Relaxed structures from a DFT study of the C vacancy at the threading edge (a-type) dislocation in SiC (P63mc)

They can include metastable forms and reference structures, such as a clean host or a free molecule. Learned potentials proposed many of the starting structures, and made any amorphous part.

The defect in the perfect supercell (C239Si240), relaxed in r2SCAN:
479
Lattice="15.3883 -15.992 0 15.3883 15.992 0 0 0 10.0766" pbc="T T T"
Si 15.427 -10.717 0.015
Si 18.483 -10.654 0.019
Si 7.691 -7.988 0
Si 10.774 -8.001 0.001
Si 13.861 -8.019 0.005
Si 16.929 -8.007 0.009
Si 20.01 -7.993 0.006
Si 6.144 -5.308 0.004
Si 9.231 -5.33 0.004
Si 12.314 -5.34 0.004
Si 15.388 -5.339 0.004
Si 18.464 -5.335 0.002
Si 7.69 -2.66 0.01
Si 10.773 -2.669 0.006
Si 13.85 -2.67 0.003
Si 16.925 -2.669 0
Si 4.59 -2.604 0.015
Si 6.173 0.009 0.02
Si 9.243 0.001 0.009
Si 12.315 -0.002 0.004
Si 15.39 -0.001 0
Si 4.666 2.692 0.019
Si 7.715 2.67 0.012
Si 10.782 2.666 0.004
Si 13.855 2.666 0
Si 6.171 5.342 0.011
Si 9.242 5.334 0.003
Si 7.699 8 0
Si 17.112 -13.421 0.09
Si 3.091 0.206 0.092
C 0.053 0.032 1.764
C 27.698 0.003 1.849
C 13.851 13.327 1.849
C 13.858 -13.334 1.875
C 12.315 -10.668 1.887
C 15.401 -10.676 1.901
C 18.476 -10.659 1.909
C 7.692 -7.991 1.888
C 10.773 -7.999 1.89
C 13.854 -8.007 1.893
C 16.93 -8.003 1.898
C 20.008 -7.995 1.895
C 6.151 -5.32 1.893
C 9.232 -5.33 1.893
C 12.312 -5.337 1.893
C 15.388 -5.337 1.893
C 18.465 -5.334 1.891
C 21.543 -5.331 1.886
C 24.62 -5.33 1.879
C 7.693 -2.661 1.899
C 10.773 -2.668 1.895
C 13.85 -2.669 1.892
C 16.926 -2.669 1.889
C 20.002 -2.667 1.885
C 23.079 -2.665 1.878
C 26.156 -2.666 1.865
C 4.613 -2.646 1.901
C 6.164 0.006 1.91
C 9.239 0 1.899
C 12.314 -0.002 1.893
C 15.389 -0.002 1.889
C 18.465 -0.001 1.886
C 21.541 0 1.88
C 24.619 0.001 1.871
C 4.633 2.673 1.912
C 7.706 2.668 1.901
C 10.779 2.666 1.893
C 13.853 2.665 1.889
C 16.928 2.666 1.886
C 20.005 2.667 1.884
C 23.082 2.666 1.88
C 26.162 2.664 1.874
C 6.165 5.335 1.9
C 9.239 5.332 1.892
C 12.315 5.332 1.887
C 15.391 5.333 1.885
C 18.466 5.334 1.885
C 21.543 5.334 1.885
C 24.622 5.331 1.884
C 7.697 7.998 1.889
C 10.774 7.997 1.883
C 13.851 7.999 1.881
C 16.927 8.001 1.883
C 20.003 8.003 1.887
C 12.31 10.663 1.872
C 15.388 10.668 1.874
C 18.463 10.672 1.886
C 16.925 13.34 1.876
C 16.96 -13.312 1.952
C 3.108 0.021 1.953
Si 29.253 -0.878 2.433
Si 15.407 -14.211 2.494
Si 13.855 -11.558 2.517
Si 9.231 -8.884 2.518
Si 12.312 -8.891 2.521
Si 15.392 -8.896 2.527
Si 18.471 -8.884 2.532
Si 21.548 -8.881 2.526
Si 7.69 -6.214 2.522
Si 10.771 -6.222 2.523
Si 13.85 -6.228 2.523
Si 16.927 -6.225 2.525
Si 20.005 -6.219 2.522
Si 23.082 -6.218 2.516
Si 9.232 -3.553 2.526
Si 12.311 -3.559 2.524
Si 15.388 -3.559 2.522
Si 18.464 -3.557 2.519
Si 21.541 -3.554 2.514
Si 24.618 -3.554 2.505
Si 6.15 -3.544 2.528
Si 1.552 -0.872 2.494
Si 7.7 -0.885 2.534
Si 10.776 -0.89 2.527
Si 13.851 -0.892 2.522
Si 16.927 -0.891 2.519
Si 20.003 -0.89 2.515
Si 23.08 -0.889 2.507
Si 26.159 -0.89 2.493
Si 6.168 1.782 2.54
Si 9.242 1.778 2.529
Si 12.316 1.776 2.523
Si 15.391 1.776 2.519
Si 18.466 1.777 2.516
Si 21.543 1.777 2.512
Si 24.621 1.777 2.506
Si 27.703 1.775 2.498
Si 4.628 4.448 2.539
Si 7.702 4.445 2.529
Si 10.777 4.443 2.522
Si 13.853 4.443 2.518
Si 16.929 4.444 2.517
Si 20.005 4.444 2.515
Si 23.082 4.443 2.514
Si 26.161 4.44 2.512
Si 9.236 7.109 2.519
Si 12.313 7.11 2.515
Si 15.39 7.111 2.514
Si 18.466 7.112 2.516
Si 21.542 7.112 2.517
Si 10.771 9.774 2.509
Si 13.85 9.777 2.507
Si 16.926 9.779 2.512
Si 20.001 9.78 2.519
Si 12.308 12.442 2.493
Si 15.388 12.446 2.498
Si 18.462 12.45 2.517
Si 16.939 -11.546 2.553
Si 4.627 -0.88 2.554
Si 3.1 1.789 2.579
C 29.228 -0.892 4.333
C 15.389 -14.224 4.394
C 13.851 -11.555 4.411
C 9.23 -8.883 4.413
C 12.31 -8.889 4.415
C 15.39 -8.896 4.425
C 18.467 -8.89 4.426
C 21.545 -8.885 4.42
C 7.689 -6.214 4.418
C 10.769 -6.221 4.418
C 13.849 -6.227 4.419
C 16.926 -6.226 4.42
C 20.003 -6.223 4.417
C 23.08 -6.22 4.41
C 9.229 -3.552 4.421
C 12.309 -3.558 4.419
C 15.387 -3.56 4.417
C 18.463 -3.558 4.414
C 21.539 -3.556 4.408
C 24.615 -3.556 4.399
C 6.148 -3.545 4.425
C 1.531 -0.881 4.395
C 7.693 -0.885 4.428
C 10.773 -0.89 4.421
C 13.85 -0.892 4.417
C 16.926 -0.892 4.414
C 20.002 -0.891 4.409
C 23.076 -0.89 4.401
C 26.15 -0.892 4.385
C 6.161 1.78 4.433
C 9.238 1.777 4.423
C 12.314 1.775 4.418
C 15.39 1.775 4.414
C 18.466 1.776 4.411
C 21.542 1.777 4.407
C 24.619 1.776 4.401
C 27.696 1.775 4.393
C 4.622 4.443 4.432
C 7.698 4.443 4.423
C 10.775 4.442 4.417
C 13.852 4.442 4.413
C 16.928 4.443 4.411
C 20.004 4.444 4.41
C 23.081 4.443 4.409
C 26.159 4.441 4.407
C 9.234 7.107 4.414
C 12.312 7.108 4.41
C 15.389 7.109 4.409
C 18.465 7.11 4.411
C 21.542 7.111 4.412
C 10.768 9.771 4.403
C 13.848 9.774 4.402
C 16.926 9.777 4.407
C 20.002 9.778 4.414
C 12.302 12.435 4.386
C 15.385 12.44 4.393
C 18.463 12.445 4.412
C 16.931 -11.56 4.451
C 4.611 -0.879 4.452
C 3.088 1.783 4.461
Si 13.85 -13.332 5.022
Si 12.311 -10.666 5.035
Si 7.691 -7.993 5.038
Si 10.771 -7.998 5.039
Si 13.85 -8.005 5.044
Si 16.927 -8.004 5.047
Si 20.005 -7.999 5.045
Si 6.15 -5.324 5.043
Si 9.23 -5.33 5.042
Si 12.31 -5.336 5.042
Si 15.387 -5.337 5.042
Si 18.464 -5.335 5.041
Si 21.541 -5.333 5.036
Si 24.618 -5.332 5.028
Si 7.69 -2.662 5.048
Si 10.771 -2.667 5.044
Si 13.849 -2.669 5.041
Si 16.925 -2.669 5.039
Si 20.001 -2.668 5.034
Si 23.077 -2.667 5.027
Si 26.153 -2.668 5.015
Si 9.234 0 5.048
Si 12.312 -0.002 5.042
Si 15.389 -0.002 5.039
Si 18.464 -0.002 5.035
Si 21.54 -0.001 5.03
Si 24.615 -0.002 5.02
Si 27.691 -0.007 4.992
Si 30.75 -0.014 4.981
Si 10.777 2.665 5.043
Si 13.852 2.665 5.039
Si 16.928 2.665 5.036
Si 20.004 2.666 5.033
Si 23.081 2.665 5.029
Si 26.159 2.663 5.024
Si 6.16 5.332 5.049
Si 9.237 5.331 5.042
Si 12.314 5.331 5.037
Si 15.39 5.332 5.035
Si 18.466 5.333 5.034
Si 21.543 5.333 5.034
Si 24.62 5.331 5.033
Si 7.695 7.996 5.039
Si 10.772 7.996 5.033
Si 13.85 7.998 5.03
Si 16.927 8 5.033
Si 20.003 8 5.036
Si 12.306 10.66 5.021
Si 15.386 10.665 5.024
Si 18.463 10.668 5.035
Si 13.839 13.326 4.992
Si 16.923 13.333 5.022
Si 16.924 -13.35 5.068
Si 15.389 -10.674 5.056
Si 18.469 -10.667 5.059
Si 4.607 -2.657 5.057
Si 3.057 0.01 5.069
Si 6.154 0.005 5.061
Si 4.627 2.67 5.066
Si 7.7 2.667 5.05
C 30.688 -0.05 6.833
C 13.847 -13.334 6.911
C 12.311 -10.667 6.925
C 15.39 -10.685 6.948
C 18.466 -10.678 6.945
C 7.691 -7.991 6.928
C 10.771 -7.998 6.928
C 13.851 -8.009 6.934
C 16.927 -8.008 6.936
C 20.003 -8.003 6.933
C 6.148 -5.321 6.933
C 9.229 -5.329 6.932
C 12.31 -5.337 6.932
C 15.387 -5.339 6.931
C 18.463 -5.337 6.929
C 21.54 -5.334 6.924
C 24.615 -5.334 6.917
C 4.598 -2.651 6.948
C 7.687 -2.66 6.937
C 10.77 -2.667 6.933
C 13.848 -2.67 6.93
C 16.924 -2.67 6.928
C 20 -2.669 6.923
C 23.074 -2.668 6.916
C 26.146 -2.672 6.904
C 6.143 0.007 6.946
C 9.231 0.001 6.936
C 12.311 -0.002 6.931
C 15.388 -0.002 6.927
C 18.463 -0.002 6.924
C 21.537 -0.001 6.918
C 24.607 -0.003 6.908
C 27.667 -0.013 6.883
C 4.621 2.667 6.949
C 7.699 2.666 6.939
C 10.776 2.665 6.931
C 13.852 2.665 6.927
C 16.928 2.666 6.925
C 20.004 2.666 6.922
C 23.08 2.666 6.918
C 26.157 2.664 6.913
C 6.159 5.33 6.937
C 9.236 5.33 6.93
C 12.314 5.331 6.926
C 15.391 5.332 6.924
C 18.467 5.333 6.923
C 21.543 5.334 6.923
C 24.62 5.332 6.923
C 7.694 7.995 6.927
C 10.77 7.994 6.921
C 13.85 7.997 6.919
C 16.928 8 6.921
C 20.003 8.001 6.925
C 12.301 10.654 6.909
C 15.386 10.664 6.913
C 18.463 10.668 6.924
C 13.821 13.309 6.883
C 16.92 13.331 6.911
C 16.913 -13.376 6.982
C 3.028 0.014 6.983
Si 12.311 -12.445 7.548
Si 26.153 -4.446 7.542
Si 24.611 -1.78 7.541
Si 27.682 -1.785 7.525
Si 23.075 0.888 7.546
Si 26.143 0.884 7.532
Si 29.191 0.875 7.503
Si 24.62 3.554 7.549
Si 12.308 8.882 7.548
Si 15.388 8.888 7.549
Si 13.837 11.541 7.532
Si 16.922 11.557 7.548
Si 15.353 14.184 7.503
Si 15.395 -12.472 7.584
Si 18.465 -12.459 7.583
Si 10.773 -9.776 7.556
Si 13.855 -9.79 7.566
Si 16.929 -9.788 7.571
Si 20.006 -9.78 7.571
Si 9.232 -7.107 7.56
Si 12.313 -7.116 7.562
Si 15.389 -7.117 7.564
Si 18.465 -7.115 7.564
Si 21.543 -7.111 7.559
Si 4.606 -4.428 7.566
Si 7.69 -4.437 7.564
Si 10.771 -4.445 7.563
Si 13.849 -4.448 7.562
Si 16.925 -4.447 7.56
Si 20.001 -4.446 7.557
Si 23.078 -4.445 7.55
Si 3.053 -1.753 7.585
Si 6.146 -1.769 7.572
Si 9.231 -1.776 7.566
Si 12.31 -1.779 7.562
Si 15.387 -1.78 7.559
Si 18.463 -1.779 7.556
Si 21.538 -1.779 7.55
Si 1.376 0.796 7.597
Si 4.6 0.897 7.584
Si 7.692 0.891 7.573
Si 10.773 0.888 7.564
Si 13.851 0.888 7.56
Si 16.926 0.888 7.556
Si 20.001 0.889 7.552
Si 6.163 3.556 7.574
Si 9.239 3.554 7.565
Si 12.315 3.554 7.559
Si 15.39 3.555 7.556
Si 18.466 3.556 7.554
Si 21.543 3.556 7.552
Si 7.698 6.22 7.563
Si 10.775 6.219 7.557
Si 13.852 6.221 7.554
Si 16.929 6.223 7.554
Si 20.005 6.224 7.555
Si 23.082 6.222 7.555
Si 9.232 8.883 7.553
Si 18.465 8.892 7.555
Si 21.54 8.893 7.559
C 12.328 -12.448 9.444
C 23.08 -4.442 9.445
C 26.155 -4.445 9.436
C 21.538 -1.777 9.445
C 24.613 -1.778 9.436
C 27.685 -1.783 9.421
C 20.002 0.89 9.447
C 23.076 0.89 9.441
C 26.148 0.886 9.427
C 29.2 0.883 9.395
C 18.467 3.557 9.449
C 21.544 3.557 9.447
C 24.624 3.555 9.443
C 13.854 6.223 9.448
C 16.929 6.225 9.448
C 20.005 6.227 9.45
C 9.235 8.886 9.448
C 12.311 8.883 9.442
C 15.391 8.893 9.444
C 18.466 8.898 9.45
C 13.842 11.544 9.427
C 16.928 11.573 9.443
C 15.365 14.188 9.395
C 15.468 -12.543 9.477
C 18.525 -12.416 9.469
C 10.779 -9.778 9.451
C 13.875 -9.811 9.461
C 16.938 -9.788 9.465
C 20.018 -9.766 9.465
C 9.235 -7.107 9.455
C 12.319 -7.123 9.457
C 15.392 -7.118 9.459
C 18.466 -7.114 9.459
C 21.547 -7.106 9.454
C 4.599 -4.4 9.461
C 7.691 -4.435 9.459
C 10.774 -4.447 9.458
C 13.85 -4.448 9.457
C 16.925 -4.447 9.455
C 20.002 -4.445 9.451
C 6.151 -1.761 9.466
C 9.233 -1.777 9.461
C 12.311 -1.78 9.457
C 15.387 -1.78 9.454
C 18.463 -1.778 9.451
C 3.029 -1.655 9.478
C 4.668 0.926 9.47
C 7.71 0.894 9.467
C 10.78 0.889 9.459
C 13.852 0.888 9.454
C 16.927 0.889 9.451
C 6.191 3.572 9.467
C 9.248 3.557 9.459
C 12.318 3.555 9.454
C 15.392 3.556 9.451
C 7.705 6.226 9.457
C 10.778 6.22 9.451
C 23.083 6.225 9.45
C 21.538 8.901 9.454
Si 0.006 0.005 9.864
Si 27.682 -0.008 10.041
Si 13.833 13.319 10.042
Si 13.87 -13.352 10.065
Si 12.319 -10.674 10.075
Si 21.543 -5.33 10.074
Si 24.619 -5.33 10.067
Si 20.001 -2.667 10.073
Si 23.077 -2.666 10.066
Si 26.151 -2.668 10.054
Si 18.464 0 10.073
Si 21.539 0 10.068
Si 24.613 0 10.059
Si 16.929 2.667 10.074
Si 20.005 2.667 10.071
Si 23.083 2.667 10.067
Si 26.165 2.661 10.061
Si 12.316 5.333 10.075
Si 15.392 5.334 10.073
Si 18.467 5.335 10.073
Si 21.544 5.335 10.072
Si 24.623 5.331 10.072
Si 10.774 7.997 10.071
Si 13.852 8.001 10.068
Si 16.928 8.004 10.071
Si 20.003 8.005 10.075
Si 12.307 10.659 10.06
Si 15.388 10.673 10.061
Si 18.46 10.679 10.074
Si 16.916 13.359 10.065

The defect in the perfect supercell (C239Si240), relaxed in r2SCAN:
479
Lattice="15.3883 -15.992 0 15.3883 15.992 0 0 0 10.0766" pbc="T T T"
Si 13.858 -13.358 0.004
Si 16.915 -13.347 0.034
Si 12.318 -10.676 0.002
Si 15.391 -10.673 0.009
Si 18.466 -10.67 0.014
Si 10.776 -8.003 0
Si 13.852 -8.004 0.003
Si 16.927 -8.002 0.005
Si 20.004 -8 0.003
Si 6.154 -5.326 0.002
Si 9.234 -5.332 0.002
Si 12.312 -5.335 0.001
Si 15.388 -5.335 0.001
Si 18.464 -5.334 -0.001
Si 4.611 -2.658 0.009
Si 7.693 -2.664 0.006
Si 10.772 -2.666 0.003
Si 13.849 -2.667 0
Si 3.056 -0.002 0.034
Si 6.151 0.002 0.015
Si 9.234 0.001 0.005
Si 12.312 0 0.001
Si 4.622 2.666 0.018
Si 7.699 2.666 0.007
Si 10.776 2.667 0.001
Si 6.159 5.331 0.006
Si 9.236 5.33 0
Si 18.46 10.676 0.001
Si 16.906 13.351 0.004
Si 30.582 -0.112 0.053
C 27.646 -0.002 1.841
C 13.822 13.285 1.841
C 13.929 -13.434 1.897
C 16.98 -13.306 1.914
C 12.335 -10.698 1.89
C 15.401 -10.677 1.898
C 18.479 -10.656 1.902
C 7.696 -7.995 1.888
C 10.781 -8.01 1.889
C 13.854 -8.007 1.891
C 16.928 -8.002 1.894
C 20.007 -7.995 1.891
C 6.153 -5.323 1.891
C 9.235 -5.335 1.891
C 12.312 -5.336 1.89
C 15.387 -5.335 1.89
C 18.463 -5.333 1.888
C 21.54 -5.331 1.884
C 24.616 -5.333 1.877
C 7.695 -2.664 1.895
C 10.773 -2.667 1.892
C 13.849 -2.668 1.889
C 16.924 -2.667 1.887
C 19.999 -2.666 1.883
C 23.074 -2.667 1.876
C 26.145 -2.672 1.864
C 4.613 -2.647 1.898
C 3.125 0.034 1.914
C 6.171 0.006 1.903
C 9.241 0.001 1.894
C 12.314 0 1.89
C 15.388 0 1.887
C 18.462 0.001 1.884
C 21.535 0.001 1.879
C 24.605 -0.003 1.87
C 4.649 2.682 1.905
C 7.708 2.669 1.896
C 10.779 2.667 1.89
C 13.853 2.668 1.887
C 16.928 2.669 1.885
C 20.005 2.669 1.883
C 23.085 2.666 1.879
C 26.174 2.656 1.876
C 6.166 5.337 1.895
C 9.238 5.332 1.889
C 12.315 5.334 1.885
C 15.391 5.337 1.884
C 18.467 5.338 1.884
C 21.544 5.336 1.884
C 24.628 5.326 1.885
C 7.696 7.997 1.886
C 10.771 7.993 1.881
C 13.852 8.003 1.88
C 16.927 8.008 1.883
C 20 8.013 1.887
C 12.301 10.653 1.87
C 15.388 10.681 1.876
C 18.449 10.703 1.889
C 16.875 13.45 1.897
Si 29.234 -0.889 2.283
Si 13.887 -11.603 2.525
Si 16.946 -11.544 2.542
Si 9.235 -8.889 2.518
Si 12.323 -8.906 2.521
Si 15.391 -8.895 2.526
Si 18.471 -8.882 2.527
Si 21.548 -8.881 2.522
Si 7.693 -6.217 2.521
Si 10.775 -6.228 2.521
Si 13.85 -6.227 2.522
Si 16.926 -6.224 2.522
Si 20.004 -6.219 2.519
Si 23.08 -6.219 2.513
Si 9.234 -3.556 2.523
Si 12.311 -3.558 2.521
Si 15.387 -3.557 2.52
Si 18.463 -3.556 2.517
Si 21.538 -3.555 2.512
Si 24.611 -3.557 2.504
Si 6.151 -3.547 2.526
Si 4.634 -0.876 2.542
Si 7.704 -0.886 2.529
Si 10.777 -0.889 2.523
Si 13.851 -0.89 2.52
Si 16.926 -0.889 2.517
Si 20 -0.889 2.513
Si 23.072 -0.89 2.506
Si 26.14 -0.899 2.495
Si 3.126 1.803 2.542
Si 6.176 1.783 2.533
Si 9.243 1.779 2.525
Si 12.316 1.778 2.52
Si 15.391 1.778 2.517
Si 18.466 1.779 2.515
Si 21.544 1.778 2.511
Si 24.625 1.773 2.506
Si 27.717 1.755 2.503
Si 7.703 4.445 2.525
Si 10.777 4.445 2.519
Si 13.853 4.446 2.516
Si 16.929 4.447 2.515
Si 20.005 4.446 2.515
Si 23.084 4.443 2.514
Si 26.168 4.43 2.513
Si 4.632 4.453 2.533
Si 9.234 7.108 2.516
Si 12.313 7.112 2.513
Si 15.39 7.115 2.513
Si 18.465 7.117 2.516
Si 21.541 7.116 2.517
Si 10.766 9.769 2.507
Si 13.848 9.783 2.507
Si 16.922 9.79 2.512
Si 19.995 9.795 2.52
Si 12.29 12.43 2.496
Si 15.379 12.468 2.503
Si 18.441 12.498 2.524
Si 15.559 -14.303 2.61
Si 1.55 -0.697 2.61
C 29.287 -0.859 4.288
C 13.859 -11.559 4.415
C 16.939 -11.551 4.438
C 9.233 -8.886 4.413
C 12.314 -8.893 4.415
C 15.391 -8.892 4.421
C 18.469 -8.885 4.422
C 21.546 -8.883 4.417
C 7.693 -6.217 4.416
C 10.773 -6.224 4.416
C 13.85 -6.225 4.417
C 16.926 -6.223 4.417
C 20.003 -6.22 4.414
C 23.08 -6.219 4.408
C 9.233 -3.555 4.418
C 12.311 -3.557 4.416
C 15.387 -3.557 4.415
C 18.463 -3.556 4.412
C 21.54 -3.555 4.407
C 24.617 -3.555 4.398
C 6.154 -3.548 4.421
C 4.624 -0.878 4.438
C 7.699 -0.886 4.424
C 10.775 -0.889 4.418
C 13.851 -0.89 4.414
C 16.926 -0.89 4.412
C 20.002 -0.889 4.408
C 23.08 -0.89 4.4
C 26.162 -0.891 4.386
C 3.093 1.785 4.44
C 6.165 1.781 4.428
C 9.239 1.778 4.419
C 12.315 1.777 4.415
C 15.39 1.778 4.412
C 18.467 1.778 4.41
C 21.544 1.777 4.406
C 24.624 1.776 4.401
C 27.708 1.779 4.395
C 4.625 4.446 4.427
C 7.7 4.444 4.419
C 10.776 4.444 4.414
C 13.853 4.445 4.411
C 16.929 4.445 4.41
C 20.005 4.445 4.409
C 23.083 4.443 4.408
C 26.163 4.439 4.407
C 9.234 7.109 4.411
C 12.313 7.111 4.408
C 15.39 7.113 4.408
C 18.466 7.113 4.41
C 21.543 7.112 4.412
C 10.77 9.775 4.401
C 13.85 9.78 4.402
C 16.927 9.781 4.407
C 20.002 9.782 4.414
C 12.309 12.445 4.386
C 15.395 12.448 4.395
C 18.465 12.452 4.415
C 15.415 -14.199 4.474
C 1.567 -0.874 4.474
Si 13.856 -13.326 5.042
Si 12.315 -10.67 5.036
Si 15.394 -10.668 5.049
Si 7.694 -7.995 5.037
Si 10.774 -8.001 5.038
Si 13.851 -8.002 5.041
Si 16.928 -8 5.043
Si 20.007 -7.996 5.042
Si 6.154 -5.326 5.041
Si 9.234 -5.332 5.04
Si 12.311 -5.335 5.04
Si 15.388 -5.334 5.04
Si 18.464 -5.333 5.038
Si 21.542 -5.331 5.033
Si 24.619 -5.33 5.026
Si 4.617 -2.657 5.049
Si 7.696 -2.664 5.044
Si 10.773 -2.667 5.041
Si 13.85 -2.667 5.039
Si 16.926 -2.667 5.036
Si 20.002 -2.667 5.032
Si 23.079 -2.666 5.026
Si 26.157 -2.665 5.016
Si 0.011 0.007 5.043
Si 9.238 0.001 5.044
Si 12.313 0 5.039
Si 15.389 0 5.036
Si 18.465 0 5.033
Si 21.542 -0.001 5.028
Si 24.622 -0.003 5.018
Si 27.718 -0.003 4.975
Si 7.703 2.668 5.046
Si 10.777 2.667 5.04
Si 13.853 2.667 5.036
Si 16.929 2.668 5.034
Si 20.006 2.667 5.032
Si 23.084 2.665 5.028
Si 26.166 2.662 5.025
Si 6.162 5.334 5.045
Si 9.238 5.333 5.039
Si 12.314 5.334 5.034
Si 15.391 5.335 5.033
Si 18.467 5.335 5.034
Si 21.544 5.333 5.033
Si 24.624 5.328 5.033
Si 7.696 7.997 5.036
Si 10.773 7.999 5.03
Si 13.851 8.002 5.029
Si 16.928 8.003 5.032
Si 20.004 8.002 5.035
Si 12.309 10.667 5.019
Si 15.389 10.671 5.025
Si 18.463 10.672 5.035
Si 13.857 13.347 4.975
Si 16.932 13.333 5.042
Si 16.948 -13.322 5.083
Si 18.474 -10.66 5.054
Si 3.094 0.015 5.083
Si 6.164 0.005 5.054
Si 4.63 2.672 5.058
C 13.849 -13.329 6.926
C 12.314 -10.669 6.927
C 15.39 -10.669 6.937
C 18.469 -10.668 6.942
C 7.695 -7.995 6.926
C 10.774 -8 6.927
C 13.851 -8.002 6.93
C 16.927 -8.002 6.932
C 20.005 -7.999 6.93
C 6.154 -5.327 6.93
C 9.233 -5.331 6.929
C 12.311 -5.334 6.929
C 15.387 -5.335 6.928
C 18.464 -5.334 6.926
C 21.54 -5.333 6.922
C 24.616 -5.333 6.915
C 4.613 -2.66 6.937
C 7.693 -2.663 6.933
C 10.772 -2.666 6.93
C 13.849 -2.667 6.928
C 16.925 -2.667 6.925
C 20.001 -2.667 6.921
C 23.076 -2.668 6.914
C 26.151 -2.669 6.903
C 6.154 0.004 6.943
C 9.234 0.001 6.933
C 12.312 0 6.928
C 15.388 0 6.925
C 18.464 0 6.922
C 21.539 -0.001 6.917
C 24.614 -0.004 6.905
C 27.697 -0.01 6.876
C 30.759 -0.01 6.93
C 4.622 2.667 6.946
C 7.699 2.667 6.935
C 10.775 2.667 6.928
C 13.852 2.667 6.925
C 16.928 2.668 6.923
C 20.005 2.667 6.921
C 23.082 2.665 6.917
C 26.163 2.664 6.914
C 6.159 5.331 6.934
C 9.236 5.331 6.927
C 12.313 5.333 6.923
C 15.391 5.335 6.922
C 18.467 5.335 6.923
C 21.544 5.333 6.922
C 24.623 5.329 6.923
C 7.694 7.995 6.924
C 10.771 7.996 6.919
C 13.85 8 6.918
C 16.928 8.002 6.921
C 20.005 8.002 6.925
C 12.304 10.66 6.905
C 15.389 10.667 6.914
C 18.464 10.669 6.926
C 13.84 13.332 6.876
C 16.926 13.328 6.926
C 16.931 -13.341 6.973
C 3.069 0.01 6.974
Si 23.078 -4.444 7.548
Si 26.154 -4.444 7.54
Si 21.539 -1.778 7.549
Si 24.614 -1.78 7.539
Si 27.691 -1.78 7.521
Si 23.078 0.887 7.544
Si 26.154 0.883 7.523
Si 29.219 0.881 7.534
Si 24.623 3.551 7.549
Si 12.309 8.885 7.545
Si 15.388 8.89 7.549
Si 13.842 11.55 7.523
Si 15.374 14.203 7.534
Si 12.314 -12.446 7.56
Si 15.387 -12.446 7.573
Si 18.47 -12.445 7.585
Si 10.776 -9.778 7.557
Si 13.851 -9.779 7.563
Si 16.929 -9.779 7.567
Si 20.007 -9.776 7.566
Si 9.235 -7.109 7.559
Si 12.312 -7.112 7.56
Si 15.389 -7.112 7.561
Si 18.465 -7.111 7.561
Si 21.543 -7.109 7.557
Si 4.615 -4.437 7.562
Si 7.695 -4.441 7.562
Si 10.773 -4.444 7.56
Si 13.849 -4.445 7.559
Si 16.925 -4.445 7.558
Si 20.002 -4.444 7.554
Si 3.073 -1.774 7.574
Si 6.154 -1.774 7.568
Si 9.234 -1.776 7.563
Si 12.311 -1.777 7.56
Si 15.387 -1.777 7.557
Si 18.463 -1.777 7.554
Si 1.503 0.867 7.613
Si 4.615 0.893 7.585
Si 7.696 0.891 7.568
Si 10.774 0.89 7.561
Si 13.851 0.89 7.557
Si 16.927 0.89 7.554
Si 20.002 0.889 7.551
Si 6.161 3.555 7.569
Si 9.237 3.555 7.561
Si 12.314 3.556 7.556
Si 15.39 3.557 7.554
Si 18.467 3.557 7.553
Si 21.544 3.555 7.551
Si 7.697 6.22 7.56
Si 10.774 6.22 7.554
Si 13.852 6.223 7.552
Si 16.929 6.225 7.553
Si 20.006 6.224 7.554
Si 23.084 6.219 7.555
Si 9.232 8.884 7.551
Si 18.466 8.892 7.556
Si 21.544 8.888 7.558
Si 16.924 11.558 7.559
C 20.001 -4.444 9.449
C 23.076 -4.445 9.443
C 26.151 -4.448 9.434
C 18.462 -1.777 9.448
C 21.536 -1.778 9.443
C 24.609 -1.78 9.434
C 27.683 -1.785 9.42
C 16.925 0.891 9.449
C 19.999 0.891 9.445
C 23.07 0.889 9.439
C 26.13 0.887 9.416
C 29.176 0.884 9.411
C 15.39 3.557 9.449
C 18.466 3.558 9.448
C 21.543 3.557 9.446
C 24.622 3.552 9.444
C 10.773 6.217 9.448
C 13.851 6.222 9.447
C 16.929 6.225 9.448
C 20.005 6.226 9.45
C 23.085 6.22 9.45
C 9.231 8.882 9.445
C 12.306 8.877 9.44
C 15.388 8.889 9.444
C 13.833 11.527 9.416
C 15.355 14.165 9.411
C 12.318 -12.451 9.459
C 15.387 -12.452 9.467
C 18.461 -12.455 9.476
C 10.778 -9.78 9.453
C 13.854 -9.782 9.458
C 16.928 -9.781 9.462
C 20.004 -9.779 9.461
C 9.237 -7.11 9.454
C 12.313 -7.112 9.455
C 15.389 -7.113 9.456
C 18.465 -7.112 9.455
C 21.542 -7.111 9.451
C 4.615 -4.434 9.457
C 7.695 -4.441 9.457
C 10.773 -4.444 9.455
C 13.849 -4.445 9.454
C 16.925 -4.445 9.452
C 3.068 -1.772 9.467
C 6.152 -1.773 9.463
C 9.233 -1.776 9.458
C 12.311 -1.777 9.454
C 15.387 -1.777 9.452
C 4.602 0.89 9.476
C 7.692 0.89 9.462
C 10.773 0.889 9.455
C 13.85 0.89 9.452
C 6.159 3.554 9.463
C 9.236 3.554 9.455
C 12.313 3.555 9.451
C 7.696 6.218 9.454
C 18.465 8.896 9.452
C 21.545 8.889 9.453
C 16.922 11.564 9.459
C 1.451 0.837 9.558
Si 27.649 -0.002 10.035
Si 13.823 13.287 10.035
Si 7.695 -7.995 10.075
Si 21.54 -5.333 10.072
Si 24.615 -5.334 10.065
Si 16.925 -2.667 10.075
Si 20 -2.667 10.071
Si 23.074 -2.668 10.064
Si 26.147 -2.671 10.052
Si 15.388 0.001 10.075
Si 18.462 0.001 10.071
Si 21.535 0 10.067
Si 24.603 -0.003 10.056
Si 13.852 2.667 10.074
Si 16.928 2.668 10.072
Si 20.004 2.668 10.07
Si 23.081 2.665 10.067
Si 26.159 2.658 10.064
Si 12.313 5.333 10.073
Si 15.39 5.335 10.072
Si 18.467 5.336 10.072
Si 21.544 5.334 10.072
Si 24.624 5.328 10.072
Si 7.694 7.995 10.074
Si 10.77 7.993 10.069
Si 13.849 7.999 10.067
Si 16.927 8.003 10.071
Si 20.003 8.005 10.074
Si 12.3 10.651 10.057
Si 15.383 10.666 10.064
